Relaxed crystal structures

Ba3GaS4Cl (I4/mcm), relaxed in r2SCAN+rVV10:
{"group": "I4/mcm", "cell": {"a": 8.324, "c": 13.832}, "sites": [["Ba", "4a", 0, 0, 0.25], ["Ba", "8h", 0.1559, 0.6559, 0], ["Ga", "4b", 0, 0.5, 0.25], ["S", "16l", 0.1508, 0.6508, 0.3524], ["Cl", "4c", 0, 0, 0]]}

KBa2VO5 (I4/mcm), relaxed in r2SCAN+rVV10:
{"group": "I4/mcm", "cell": {"a": 7.33, "c": 11.556}, "sites": [["K", "4a", 0, 0, 0.25], ["Ba", "8h", 0.1857, 0.6857, 0], ["V", "4b", 0, 0.5, 0.25], ["O", "16l", 0.1302, 0.6302, 0.3407], ["O", "4c", 0, 0, 0]]}

Ba3TiO5 (I4/mcm), relaxed in r2SCAN+rVV10:
{"group": "I4/mcm", "cell": {"a": 7.259, "c": 11.858}, "sites": [["Ba", "4a", 0, 0, 0.25], ["Ba", "8h", 0.1784, 0.6784, 0], ["Ti", "4b", 0, 0.5, 0.25], ["O", "16l", 0.14, 0.64, 0.3428], ["O", "4c", 0, 0, 0]]}

Ba3SnO5 (I4cm), relaxed in r2SCAN+rVV10:
{"group": "I4cm", "cell": {"a": 7.272, "c": 12.456}, "sites": [["Ba", "4a", 0, 0, 0.256], ["Ba", "8c", 0.1799, 0.6799, -0.0126], ["Sn", "4b", 0.5, 0, 0.2349], ["O", "8c", 0.1464, 0.6464, 0.3347], ["O", "8c", 0.1472, 0.6472, 0.6358], ["O", "4a", 0, 0, 0.9623]]}

NaBa(N3)2F (I4/mcm), relaxed in r2SCAN+rVV10:
{"group": "I4/mcm", "cell": {"a": 7.6, "c": 9.926}, "sites": [["Ba", "4a", 0, 0, 0.25], ["N", "8h", 0.1786, 0.6786, 0], ["Na", "4b", 0, 0.5, 0.25], ["N", "16l", 0.1797, 0.6797, 0.118], ["F", "4c", 0, 0, 0]]}

KBa(N3)2F (I4/mcm), relaxed in r2SCAN+rVV10:
{"group": "I4/mcm", "cell": {"a": 7.634, "c": 10.163}, "sites": [["Ba", "4a", 0, 0, 0.25], ["N", "8h", 0.2319, 0.7319, 0], ["K", "4b", 0, 0.5, 0.25], ["N", "16l", 0.2323, 0.7323, 0.1153], ["F", "4c", 0, 0, 0]]}

CsBa2HfS4Cl (I4/mcm), relaxed in r2SCAN+rVV10:
{"group": "I4/mcm", "cell": {"a": 8.749, "c": 14.16}, "sites": [["Cs", "4a", 0, 0, 0.25], ["Ba", "8h", 0.1603, 0.6603, 0], ["Hf", "4b", 0, 0.5, 0.25], ["S", "16l", 0.1456, 0.6456, 0.3591], ["Cl", "4c", 0, 0, 0]]}

NaBaHg2F5 (I4/mcm), relaxed in r2SCAN+rVV10:
{"group": "I4/mcm", "cell": {"a": 6.619, "c": 12.797}, "sites": [["Ba", "4a", 0, 0, 0.25], ["Hg", "8h", 0.1392, 0.6392, 0], ["Na", "4b", 0, 0.5, 0.25], ["F", "16l", 0.2032, 0.7032, 0.3461], ["F", "4c", 0, 0, 0]]}

Na2LiBaH4F (I4/mcm), relaxed in r2SCAN+rVV10:
{"group": "I4/mcm", "cell": {"a": 6.649, "c": 10.911}, "sites": [["Ba", "4a", 0, 0, 0.25], ["Na", "8h", 0.1735, 0.6735, 0], ["Li", "4b", 0, 0.5, 0.25], ["H", "16l", 0.1487, 0.6487, 0.3535], ["F", "4c", 0, 0, 0]]}

Ba3GaS4Br (I4/mcm), relaxed in r2SCAN+rVV10:
{"group": "I4/mcm", "cell": {"a": 8.451, "c": 13.776}, "sites": [["Ba", "4a", 0, 0, 0.25], ["Ba", "8h", 0.1533, 0.6533, 0], ["Ga", "4b", 0, 0.5, 0.25], ["S", "16l", 0.1496, 0.6496, 0.3525], ["Br", "4c", 0, 0, 0]]}

BaSr2GaS4Cl (I4/mcm), relaxed in r2SCAN+rVV10:
{"group": "I4/mcm", "cell": {"a": 8.05, "c": 13.573}, "sites": [["Ba", "4a", 0, 0, 0.25], ["Sr", "8h", 0.1556, 0.6556, 0], ["Ga", "4b", 0, 0.5, 0.25], ["S", "16l", 0.1514, 0.6514, 0.358], ["Cl", "4c", 0, 0, 0]]}

KBa2SnS4Cl (I4/mcm), relaxed in r2SCAN+rVV10:
{"group": "I4/mcm", "cell": {"a": 8.572, "c": 14.147}, "sites": [["K", "4a", 0, 0, 0.25], ["Ba", "8h", 0.1593, 0.6593, 0], ["Sn", "4b", 0, 0.5, 0.25], ["S", "16l", 0.1492, 0.6492, 0.3591], ["Cl", "4c", 0, 0, 0]]}

Ba3InS4Cl (I4/mcm), relaxed in r2SCAN+rVV10:
{"group": "I4/mcm", "cell": {"a": 8.338, "c": 14.428}, "sites": [["Ba", "4a", 0, 0, 0.25], ["Ba", "8h", 0.1532, 0.6532, 0], ["In", "4b", 0, 0.5, 0.25], ["S", "16l", 0.1596, 0.6596, 0.3574], ["Cl", "4c", 0, 0, 0]]}
